Relaxed structures from a DFT study of C on Si's site next to interstitial H in SiC (P63mc)

They can include metastable forms and reference structures, such as a clean host or a free molecule. Learned potentials proposed many of the starting structures, and made any amorphous part.

A periodic cell (C201HSi199, charge +1), relaxed in r2SCAN:
401
Lattice="15.3894 0 0 -7.6947 13.3276 0 0 0 20.1543" pbc="T T T"
Si -1.536 2.664 0
Si 1.547 2.656 0.01
Si 4.611 2.652 0.015
Si 7.698 2.661 0
Si 0.006 5.324 -0.001
Si 3.082 5.326 0.002
Si 6.155 5.327 0.005
Si 9.235 5.33 0.001
Si -4.611 7.996 0
Si 4.621 7.994 0
Si 7.698 7.999 0.005
Si -6.147 10.674 0.015
Si 6.162 10.661 0.002
Si -7.682 13.325 0.01
Si -4.599 13.317 -0.001
Si 4.626 13.326 -0.001
C 0.022 0.003 1.915
C 12.327 0 1.891
C 1.547 2.645 1.915
C 4.599 2.638 1.931
C -1.541 2.667 1.892
C 7.695 2.66 1.891
C 10.774 2.665 1.889
C -3.077 5.33 1.889
C 0.008 5.318 1.891
C 3.082 5.32 1.894
C 6.152 5.323 1.898
C 9.233 5.331 1.892
C -4.612 8 1.891
C -1.527 7.98 1.882
C 1.548 7.987 1.888
C 4.623 7.993 1.891
C 7.7 8.004 1.898
C -3.055 10.633 1.861
C -6.141 10.691 1.931
C 0.017 10.652 1.882
C 3.091 10.658 1.888
C 6.167 10.664 1.894
C -4.574 13.303 1.903
C -1.502 13.322 1.861
C 1.56 13.325 1.882
Si -0.011 1.784 2.526
Si 6.161 1.761 2.519
Si 9.237 1.773 2.517
Si 12.31 1.777 2.519
Si -1.54 4.444 2.519
Si 1.546 4.43 2.52
Si 4.613 4.426 2.528
Si 7.695 4.438 2.52
Si 10.772 4.443 2.519
Si -3.073 7.107 2.517
Si 0.012 7.095 2.516
Si 3.086 7.1 2.519
Si 6.16 7.106 2.522
Si 9.238 7.11 2.52
Si -4.6 9.777 2.519
Si -1.515 9.752 2.506
Si 1.555 9.765 2.515
Si 4.628 9.771 2.519
Si 7.707 9.785 2.528
Si -3.01 12.4 2.47
Si 0.031 12.43 2.506
Si 3.095 12.435 2.516
Si 6.17 12.439 2.52
Si 3.061 1.717 2.557
Si -6.112 12.484 2.557
C -2.855 12.311 4.321
C -0.034 1.796 4.426
C 6.145 1.752 4.416
C 9.229 1.773 4.414
C 12.301 1.78 4.417
C 1.548 4.421 4.419
C 4.595 4.393 4.423
C 7.691 4.437 4.416
C 10.768 4.445 4.416
C -1.547 4.451 4.417
C -3.077 7.114 4.414
C 0.017 7.087 4.414
C 3.088 7.095 4.416
C 6.161 7.105 4.418
C 9.236 7.114 4.416
C -1.495 9.729 4.403
C -4.6 9.795 4.416
C 1.562 9.76 4.412
C 4.634 9.771 4.416
C 7.727 9.817 4.423
C 0.06 12.424 4.403
C 3.105 12.435 4.414
C 6.179 12.442 4.419
C 2.992 1.575 4.54
C -6.024 12.614 4.54
H -3.742 12.823 4.675
Si 12.318 0.006 5.043
Si 7.688 2.662 5.038
Si 10.761 2.67 5.04
Si 13.819 2.684 5.047
Si -0.002 5.323 5.043
Si 3.08 5.321 5.045
Si 6.15 5.315 5.041
Si 9.229 5.334 5.039
Si 12.302 5.339 5.04
Si -4.617 8.004 5.038
Si -1.521 7.974 5.036
Si 1.55 7.986 5.038
Si 4.623 7.993 5.041
Si 7.706 8.01 5.041
Si -3.018 10.609 5.021
Si 0.027 10.647 5.03
Si 3.093 10.657 5.038
Si 6.166 10.665 5.045
Si -1.463 13.302 5.021
Si 1.568 13.324 5.036
Si 15.35 0.049 5.074
Si 4.598 2.607 5.07
Si 1.477 2.675 5.074
Si -6.114 10.708 5.07
C 2.64 0.253 5.226
C 2.991 0.05 6.708
C 9.227 0.001 6.925
C 12.3 0.004 6.931
C 15.357 0.013 6.943
C 1.511 2.687 6.943
C 4.607 2.677 6.934
C 7.686 2.667 6.925
C 10.762 2.67 6.929
C 13.835 2.675 6.935
C -0.009 5.339 6.931
C 3.071 5.334 6.931
C 6.149 5.332 6.928
C 9.227 5.335 6.927
C 12.303 5.338 6.929
C -4.622 8.004 6.925
C -1.543 8.002 6.925
C 1.538 7.997 6.927
C 4.615 7.998 6.929
C 7.691 8.002 6.928
C -3.082 10.676 6.906
C 0 10.662 6.92
C 3.077 10.663 6.927
C 6.15 10.667 6.931
C 9.218 10.665 6.934
C -1.553 13.324 6.906
Si 4.592 0.901 7.492
Si -4.64 11.566 7.492
Si -1.54 11.552 7.548
Si 1.474 0.926 7.564
Si 7.685 0.892 7.555
Si 10.76 0.893 7.562
Si 13.818 0.902 7.576
Si -0.028 3.575 7.576
Si 3.066 3.568 7.567
Si 6.155 3.56 7.561
Si 9.225 3.558 7.559
Si 12.295 3.563 7.565
Si -1.55 6.228 7.562
Si 1.532 6.226 7.563
Si 4.612 6.223 7.562
Si 7.689 6.223 7.558
Si 10.765 6.225 7.559
Si -3.085 8.892 7.555
Si -0.002 8.887 7.557
Si 3.075 8.887 7.56
Si 6.151 8.887 7.562
Si 9.228 8.883 7.561
Si 1.536 11.551 7.557
Si 4.608 11.553 7.563
Si 7.677 11.554 7.567
C 1.534 0.892 9.442
C 4.591 0.881 9.403
C 7.685 0.891 9.447
C -3.085 8.892 9.447
C -4.623 11.576 9.403
C -1.541 11.552 9.44
C 10.765 0.892 9.455
C 13.839 0.896 9.462
C -0.012 3.56 9.462
C 3.068 3.559 9.453
C 6.148 3.555 9.452
C 9.225 3.557 9.453
C 12.301 3.56 9.458
C -1.546 6.225 9.455
C 1.533 6.222 9.456
C 4.611 6.222 9.455
C 7.688 6.223 9.452
C 10.766 6.225 9.453
C -0.004 8.888 9.451
C 3.074 8.887 9.454
C 6.151 8.889 9.455
C 9.229 8.892 9.452
C 1.535 11.553 9.451
C 4.611 11.555 9.456
C 7.685 11.556 9.453
Si 3.071 0.004 10.066
Si 6.144 0 10.056
Si 9.226 0.002 10.076
Si 12.301 0.003 10.084
Si 15.376 0.002 10.079
Si 1.531 2.676 10.079
Si 4.607 2.663 10.062
Si 7.688 2.667 10.077
Si 10.764 2.669 10.081
Si 13.838 2.673 10.087
Si -0.008 5.339 10.084
Si 3.072 5.337 10.081
Si 6.15 5.334 10.079
Si 9.227 5.335 10.078
Si 12.304 5.337 10.081
Si -1.544 8.003 10.076
Si 1.535 8 10.079
Si 4.612 7.999 10.08
Si 7.69 8 10.079
Si 10.768 8.002 10.077
Si -6.159 10.672 10.062
Si -3.084 10.673 10.056
Si -0.003 10.664 10.073
Si 3.073 10.664 10.079
Si 6.147 10.664 10.081
C 6.146 0.004 11.949
C -3.086 10.668 11.949
C -0.003 0.004 11.964
C 3.073 0.003 11.953
C 9.229 0.002 11.964
C 12.307 0.002 11.969
C 1.534 2.666 11.964
C 4.612 2.662 11.953
C 7.69 2.667 11.964
C 10.768 2.668 11.968
C 13.845 2.669 11.972
C -0.005 5.334 11.969
C 3.074 5.332 11.967
C 6.153 5.332 11.966
C 9.23 5.333 11.966
C 12.307 5.334 11.968
C -4.62 8 11.964
C -1.543 8 11.964
C 1.536 7.998 11.966
C 4.614 7.998 11.968
C 7.692 7.999 11.966
C -6.155 10.668 11.953
C -0.004 10.665 11.961
C 3.075 10.664 11.966
C 6.153 10.665 11.967
Si -0.005 1.78 12.6
Si 3.074 1.778 12.592
Si 6.151 1.778 12.59
Si 9.229 1.779 12.597
Si 12.306 1.779 12.601
Si -1.544 4.446 12.601
Si 1.535 4.445 12.598
Si 4.614 4.441 12.593
Si 7.692 4.444 12.597
Si 10.768 4.445 12.599
Si -3.082 7.111 12.597
Si -0.003 7.112 12.598
Si 3.075 7.11 12.599
Si 6.154 7.109 12.599
Si 9.231 7.11 12.597
Si -4.62 9.777 12.59
Si -1.545 9.778 12.589
Si 1.536 9.776 12.596
Si 4.614 9.775 12.599
Si 7.694 9.776 12.593
Si -6.158 12.442 12.592
Si -3.082 12.442 12.588
Si -0.006 12.442 12.589
Si 3.073 12.44 12.598
Si 6.152 12.441 12.598
C -0.001 1.777 14.494
C 3.077 1.776 14.489
C 6.154 1.777 14.487
C 9.232 1.778 14.492
C 12.31 1.778 14.495
C -1.54 4.443 14.495
C 1.538 4.441 14.493
C 4.617 4.44 14.49
C 7.694 4.443 14.492
C 10.771 4.444 14.494
C -3.08 7.109 14.492
C 0 7.108 14.492
C 3.078 7.107 14.494
C 6.156 7.108 14.495
C 9.233 7.109 14.492
C -4.618 9.775 14.487
C -1.541 9.775 14.485
C 1.539 9.774 14.49
C 4.618 9.774 14.494
C 7.697 9.775 14.49
C -6.156 12.44 14.489
C -3.079 12.44 14.485
C -0.002 12.44 14.485
C 3.078 12.439 14.492
C 6.157 12.44 14.493
Si 0.001 0 15.117
Si 3.079 0 15.113
Si 6.155 0 15.11
Si 9.233 0 15.112
Si 12.312 0.001 15.117
Si -1.54 2.666 15.119
Si 1.539 2.664 15.117
Si 4.617 2.664 15.114
Si 7.693 2.666 15.114
Si 10.771 2.667 15.116
Si -3.08 5.332 15.116
Si 0 5.331 15.117
Si 3.078 5.329 15.116
Si 6.156 5.33 15.117
Si 9.232 5.332 15.117
Si -4.619 7.998 15.114
Si -1.539 7.997 15.112
Si 1.539 7.996 15.115
Si 4.618 7.996 15.117
Si 7.696 7.997 15.117
Si -6.155 10.663 15.114
Si -3.078 10.663 15.11
Si 0 10.662 15.109
Si 3.078 10.662 15.115
Si 6.158 10.663 15.116
C 0.005 -0.001 17.009
C 6.159 -0.001 17.001
C 12.317 -0.001 17.007
C -1.536 2.664 17.009
C 1.543 2.662 17.009
C 4.618 2.663 17.006
C 7.694 2.666 17.005
C 10.773 2.665 17.006
C -3.077 5.331 17.006
C 0.003 5.327 17.007
C 3.081 5.327 17.007
C 6.157 5.328 17.009
C 9.234 5.331 17.007
C -4.618 7.997 17.005
C -1.535 7.994 17.001
C 1.543 7.994 17.004
C 4.62 7.995 17.007
C 7.698 7.997 17.009
C -6.153 10.663 17.006
C -3.075 10.66 17.001
C 0.004 10.66 16.999
C 3.082 10.66 17.004
C 6.161 10.662 17.007
C -4.613 13.325 17.005
C 1.543 13.326 17.001
Si 1.545 0.885 17.639
Si 4.622 0.886 17.633
Si 7.701 0.888 17.628
Si 10.777 0.888 17.633
Si 13.856 0.887 17.639
Si 3.081 3.55 17.639
Si 0.004 3.55 17.639
Si 6.154 3.55 17.641
Si 9.234 3.554 17.635
Si 12.313 3.553 17.635
Si -1.536 6.216 17.633
Si 1.542 6.217 17.635
Si 4.619 6.217 17.637
Si 7.695 6.219 17.639
Si 10.773 6.219 17.635
Si -3.074 8.88 17.628
Si 0.004 8.882 17.63
Si 3.081 8.883 17.634
Si 6.159 8.884 17.637
Si 9.236 8.888 17.641
Si -4.612 11.548 17.633
Si -1.533 11.547 17.626
Si 1.543 11.549 17.63
Si 4.621 11.549 17.635
Si 7.7 11.55 17.639
C 1.553 0.88 19.543
C 4.627 0.882 19.533
C 7.709 0.888 19.521
C 10.783 0.888 19.529
C 13.862 0.886 19.539
C 0.009 3.545 19.539
C 3.081 3.546 19.541
C 6.151 3.546 19.545
C 9.235 3.553 19.533
C 12.315 3.552 19.532
C -1.533 6.211 19.529
C 1.544 6.213 19.532
C 4.619 6.216 19.535
C 7.695 6.219 19.538
C 10.774 6.219 19.533
C -3.071 8.873 19.521
C 0.007 8.879 19.527
C 3.083 8.882 19.531
C 6.16 8.885 19.535
C 9.238 8.893 19.545
C -4.606 11.545 19.533
C -1.528 11.544 19.521
C 1.548 11.548 19.527
C 4.625 11.549 19.532
C 7.703 11.552 19.541
Si -1.531 7.987 20.146
Si -3.064 10.646 20.136
Si 0.011 10.656 20.146
Si -1.517 13.323 20.136
Si 1.551 13.325 20.146
Si 10.775 2.664 20.152
Si -3.076 5.329 20.152
Si 1.545 7.991 20.151
Si 3.086 10.659 20.151

A periodic cell (C201HSi199, net moment 1 μB), relaxed in r2SCAN:
401
Lattice="15.3894 0 0 -7.6947 13.3276 0 0 0 20.1543" pbc="T T T"
Si 0.002 0.004 0.001
Si 3.077 0.007 -0.001
Si 6.153 0.004 0.001
Si 9.232 0.003 0.002
Si 12.312 0.003 0.002
Si -1.539 2.669 -0.002
Si 7.694 2.669 -0.002
Si 10.772 2.668 0
Si -3.079 5.335 0.001
Si -0.002 5.338 -0.002
Si 6.157 5.338 -0.002
Si 9.233 5.335 0.001
Si -4.617 8.001 0.003
Si -1.541 8.004 0.006
Si 1.538 8.002 0.002
Si 4.617 8.002 0.002
Si 7.696 8.004 0.006
Si -6.155 10.668 0.003
Si -3.08 10.668 0.003
Si -0.005 10.665 0.007
Si 3.077 10.665 0.005
Si 6.159 10.665 0.007
C 0.003 0.007 1.892
C 3.077 0.015 1.89
C 6.151 0.007 1.892
C 9.231 0.005 1.891
C 12.313 0.005 1.891
C -1.539 2.672 1.888
C 1.534 2.681 1.878
C 4.621 2.681 1.878
C 7.694 2.672 1.888
C 10.772 2.67 1.89
C -3.079 5.336 1.89
C -0.004 5.343 1.887
C 3.077 5.344 1.885
C 6.159 5.343 1.887
C 9.234 5.336 1.89
C -4.617 8.003 1.893
C -1.544 8.01 1.899
C 1.536 8.007 1.892
C 4.618 8.007 1.892
C 7.699 8.01 1.899
C -6.151 10.672 1.894
C -3.084 10.672 1.894
C -0.009 10.668 1.901
C 3.077 10.668 1.896
C 6.164 10.668 1.901
Si 0.002 1.786 2.517
Si 3.077 1.804 2.5
Si 6.153 1.786 2.517
Si 9.232 1.782 2.52
Si 12.312 1.782 2.52
Si -1.539 4.449 2.519
Si 7.694 4.449 2.519
Si 10.772 4.447 2.521
Si 1.537 4.458 2.513
Si 4.618 4.458 2.513
Si -3.08 7.113 2.524
Si -0.004 7.12 2.523
Si 3.077 7.121 2.52
Si 6.159 7.12 2.523
Si 9.234 7.113 2.524
Si -4.617 9.78 2.526
Si -1.554 9.788 2.542
Si 1.534 9.784 2.528
Si 4.621 9.784 2.528
Si 7.709 9.788 2.542
Si -6.152 12.447 2.527
Si -3.083 12.447 2.527
Si -0.004 12.447 2.525
Si 3.077 12.446 2.522
Si 6.159 12.447 2.525
C 0.005 1.787 4.413
C 3.077 1.83 4.379
C 6.15 1.787 4.413
C 9.231 1.782 4.415
C 12.313 1.782 4.415
C -1.538 4.449 4.415
C 7.693 4.449 4.415
C 10.772 4.444 4.417
C 1.535 4.47 4.407
C 4.62 4.47 4.407
C -3.079 7.109 4.419
C -0.007 7.127 4.418
C 3.077 7.129 4.416
C 6.162 7.127 4.418
C 9.234 7.109 4.419
C -4.617 9.768 4.421
C 1.529 9.789 4.425
C 4.626 9.789 4.425
C -0.008 12.449 4.42
C 3.077 12.447 4.418
C 6.163 12.449 4.42
C -6.141 12.453 4.428
C -3.094 12.453 4.428
C -1.572 9.796 4.456
C 7.727 9.796 4.456
Si 0.009 0.009 5.04
Si 6.146 0.009 5.04
Si 9.229 0.005 5.039
Si 12.315 0.005 5.039
Si 3.077 0.069 5.004
Si -1.537 2.671 5.037
Si 1.537 2.697 5.026
Si 4.618 2.697 5.026
Si 7.691 2.671 5.037
Si 10.772 2.666 5.039
Si -3.078 5.331 5.04
Si -0.005 5.349 5.037
Si 6.16 5.349 5.037
Si 9.233 5.331 5.04
Si 3.077 5.352 5.034
Si -1.55 8.007 5.049
Si 1.534 8.012 5.042
Si 4.621 8.012 5.042
Si 7.705 8.007 5.049
Si 10.772 7.989 5.046
Si 3.077 10.672 5.043
Si -6.103 10.683 5.091
Si -3.132 10.683 5.091
Si -0.02 10.675 5.052
Si 6.174 10.675 5.052
C 3.077 0.24 6.844
C 0.019 0.006 6.928
C 6.136 0.006 6.928
C 9.227 0 6.928
C 12.317 0 6.928
C -1.536 2.665 6.927
C 1.524 2.722 6.915
C 4.63 2.722 6.915
C 7.691 2.665 6.927
C 10.772 2.659 6.928
C 9.231 5.32 6.93
C 12.313 5.32 6.93
C -0.007 5.351 6.926
C 3.077 5.357 6.923
C 6.162 5.351 6.926
C -1.548 7.997 6.935
C 1.532 8.013 6.931
C 4.623 8.013 6.931
C 7.703 7.997 6.935
C 10.772 7.96 6.934
C -0.054 10.672 6.94
C 3.077 10.67 6.932
C 6.208 10.672 6.94
C -5.981 10.658 7.033
C -3.253 10.658 7.033
H -4.617 12.529 7.197
Si 1.524 0.958 7.534
Si 4.631 0.958 7.534
Si 3.077 3.582 7.548
Si 7.686 0.885 7.558
Si 10.772 0.883 7.559
Si 13.859 0.885 7.558
Si 9.232 3.545 7.558
Si 12.313 3.545 7.558
Si -0.009 3.578 7.553
Si 6.163 3.578 7.553
Si -1.545 6.22 7.562
Si 1.534 6.234 7.557
Si 4.62 6.234 7.557
Si 7.699 6.22 7.562
Si 10.772 6.195 7.562
Si -3.098 8.849 7.582
Si 9.252 8.849 7.582
Si -0.015 8.891 7.564
Si 3.077 8.893 7.56
Si 6.17 8.891 7.564
Si -1.62 11.561 7.585
Si 1.518 11.553 7.562
Si 4.636 11.553 7.562
Si 7.775 11.561 7.585
C -4.617 10.994 7.749
C -4.617 11.412 9.268
C 1.537 0.883 9.425
C 4.618 0.883 9.425
C 0.001 3.549 9.45
C 6.153 3.549 9.45
C 3.077 3.555 9.446
C 7.691 0.881 9.453
C 10.772 0.88 9.454
C 13.853 0.881 9.453
C 9.232 3.543 9.454
C 12.312 3.543 9.454
C -1.537 6.204 9.457
C 1.538 6.219 9.453
C 4.617 6.219 9.453
C 7.691 6.204 9.457
C 10.772 6.199 9.458
C -3.072 8.842 9.467
C 9.227 8.842 9.467
C -0.004 8.88 9.459
C 3.077 8.883 9.455
C 6.159 8.88 9.459
C -1.55 11.544 9.467
C 1.534 11.546 9.455
C 4.62 11.546 9.455
C 7.705 11.544 9.467
Si -4.617 13.278 9.966
Si -1.536 2.658 10.075
Si 1.543 2.658 10.066
Si 4.612 2.658 10.066
Si 7.691 2.658 10.075
Si 10.772 2.657 10.077
Si 0.003 5.322 10.077
Si 3.077 5.33 10.074
Si 6.152 5.322 10.077
Si 9.231 5.317 10.08
Si 12.313 5.317 10.08
Si -1.534 7.975 10.085
Si 1.538 7.994 10.078
Si 4.617 7.994 10.078
Si 7.688 7.975 10.085
Si 10.772 7.97 10.089
Si -3.076 10.62 10.061
Si 9.231 10.62 10.061
Si -0.004 10.657 10.078
Si 3.077 10.66 10.076
Si 6.159 10.657 10.078
Si -7.689 13.323 10.072
Si -1.545 13.323 10.072
Si 1.536 13.323 10.077
Si 4.619 13.323 10.077
C -4.617 13.286 11.895
C 1.54 2.655 11.955
C 4.615 2.655 11.955
C 7.692 2.659 11.965
C 10.772 2.658 11.967
C 13.852 2.659 11.965
C 0.002 5.323 11.967
C 3.077 5.326 11.963
C 6.153 5.323 11.967
C 9.232 5.321 11.969
C 12.312 5.321 11.969
C -1.537 7.984 11.972
C 1.539 7.992 11.967
C 4.616 7.992 11.967
C 7.691 7.984 11.972
C 10.772 7.98 11.975
C -6.149 10.648 11.951
C -3.086 10.648 11.951
C -0.002 10.656 11.966
C 3.077 10.658 11.966
C 6.157 10.656 11.966
C -7.692 13.322 11.96
C -1.542 13.322 11.96
C 1.537 13.322 11.966
C 4.617 13.322 11.966
Si 0.001 1.769 12.591
Si 3.077 1.751 12.561
Si 6.153 1.769 12.591
Si 9.232 1.771 12.596
Si 12.312 1.771 12.596
Si -1.537 4.435 12.597
Si 1.541 4.433 12.593
Si 4.613 4.433 12.593
Si 7.692 4.435 12.597
Si 10.772 4.435 12.599
Si -3.076 7.097 12.602
Si 0.003 7.1 12.6
Si 3.077 7.103 12.597
Si 6.152 7.1 12.6
Si 9.231 7.097 12.602
Si -4.617 9.76 12.594
Si -1.54 9.764 12.592
Si 1.538 9.769 12.597
Si 4.616 9.769 12.597
Si 7.695 9.764 12.592
Si -6.153 12.425 12.575
Si -3.082 12.425 12.575
Si -0.003 12.434 12.594
Si 3.077 12.435 12.597
Si 6.157 12.434 12.594
C 0 1.772 14.487
C 3.077 1.762 14.468
C 6.155 1.772 14.487
C 9.233 1.773 14.492
C 12.311 1.773 14.492
C -1.538 4.438 14.493
C 1.54 4.436 14.488
C 4.615 4.436 14.488
C 7.693 4.438 14.493
C 10.772 4.438 14.494
C -3.078 7.102 14.496
C 0.001 7.104 14.495
C 3.077 7.105 14.493
C 6.154 7.104 14.494
C 9.232 7.102 14.496
C -4.617 9.767 14.49
C -1.541 9.77 14.489
C 1.538 9.771 14.493
C 4.616 9.771 14.493
C 7.696 9.77 14.489
C -6.154 12.433 14.477
C -3.081 12.433 14.477
C -0.001 12.436 14.49
C 3.077 12.436 14.493
C 6.156 12.436 14.49
Si 1.541 2.657 15.105
Si 4.614 2.657 15.105
Si 7.693 2.661 15.114
Si 10.772 2.662 15.116
Si 13.851 2.661 15.114
Si 0.001 5.327 15.115
Si 3.077 5.327 15.113
Si 6.154 5.327 15.115
Si 9.232 5.326 15.118
Si 12.312 5.326 15.118
Si -1.539 7.993 15.116
Si 1.539 7.994 15.117
Si 4.616 7.994 15.117
Si 7.694 7.993 15.116
Si 10.772 7.992 15.117
Si -6.155 10.659 15.111
Si -3.08 10.659 15.111
Si -0.002 10.66 15.114
Si 3.077 10.66 15.117
Si 6.156 10.66 15.114
Si -7.692 13.323 15.109
Si -4.617 13.32 15.105
Si -1.542 13.323 15.109
Si 1.538 13.324 15.115
Si 4.617 13.324 15.115
C 3.077 -0.001 16.997
C 9.232 -0.001 17.006
C 12.312 -0.001 17.006
C -1.539 2.664 17.003
C 1.54 2.664 16.997
C 4.614 2.664 16.997
C 7.694 2.664 17.003
C 10.772 2.664 17.006
C -3.078 5.33 17.007
C 0 5.332 17.004
C 3.077 5.332 17.002
C 6.155 5.332 17.004
C 9.233 5.33 17.007
C -4.617 7.996 17.006
C -1.539 7.998 17.006
C 1.538 7.998 17.006
C 4.616 7.998 17.006
C 7.694 7.998 17.006
C -6.156 10.663 17.002
C -3.079 10.663 17.002
C -0.002 10.662 17.005
C 3.077 10.663 17.007
C 6.156 10.662 17.005
C -7.694 13.326 17
C -1.541 13.326 17
Si 1.539 0.888 17.63
Si 4.615 0.888 17.63
Si 7.693 0.888 17.634
Si 10.772 0.888 17.636
Si 13.852 0.888 17.634
Si 0 3.554 17.63
Si 3.077 3.555 17.629
Si 6.155 3.554 17.63
Si 9.233 3.553 17.636
Si 12.311 3.553 17.636
Si -1.54 6.221 17.636
Si 1.538 6.221 17.635
Si 4.616 6.221 17.635
Si 7.694 6.221 17.636
Si 10.772 6.22 17.637
Si -3.079 8.886 17.636
Si -0.001 8.886 17.638
Si 3.077 8.886 17.638
Si 6.156 8.886 17.638
Si 9.233 8.886 17.636
Si -4.617 11.552 17.633
Si -1.541 11.551 17.635
Si 1.537 11.55 17.638
Si 4.617 11.55 17.638
Si 7.695 11.551 17.635
C 1.539 0.894 19.527
C 4.616 0.894 19.527
C 7.693 0.891 19.531
C 10.772 0.89 19.532
C 13.851 0.891 19.531
C -0.002 3.56 19.525
C 3.077 3.56 19.525
C 6.157 3.56 19.525
C 9.233 3.557 19.531
C 12.311 3.557 19.531
C -1.541 6.226 19.533
C 1.538 6.225 19.53
C 4.617 6.225 19.53
C 7.696 6.226 19.533
C 10.772 6.224 19.533
C -3.079 8.891 19.533
C -0.002 8.89 19.535
C 3.077 8.889 19.534
C 6.157 8.89 19.535
C 9.234 8.891 19.533
C -4.617 11.556 19.531
C -1.541 11.554 19.533
C 1.536 11.552 19.536
C 4.618 11.552 19.536
C 7.696 11.554 19.533
Si 1.536 2.673 20.146
Si 4.618 2.673 20.146
Si 3.077 5.338 20.151
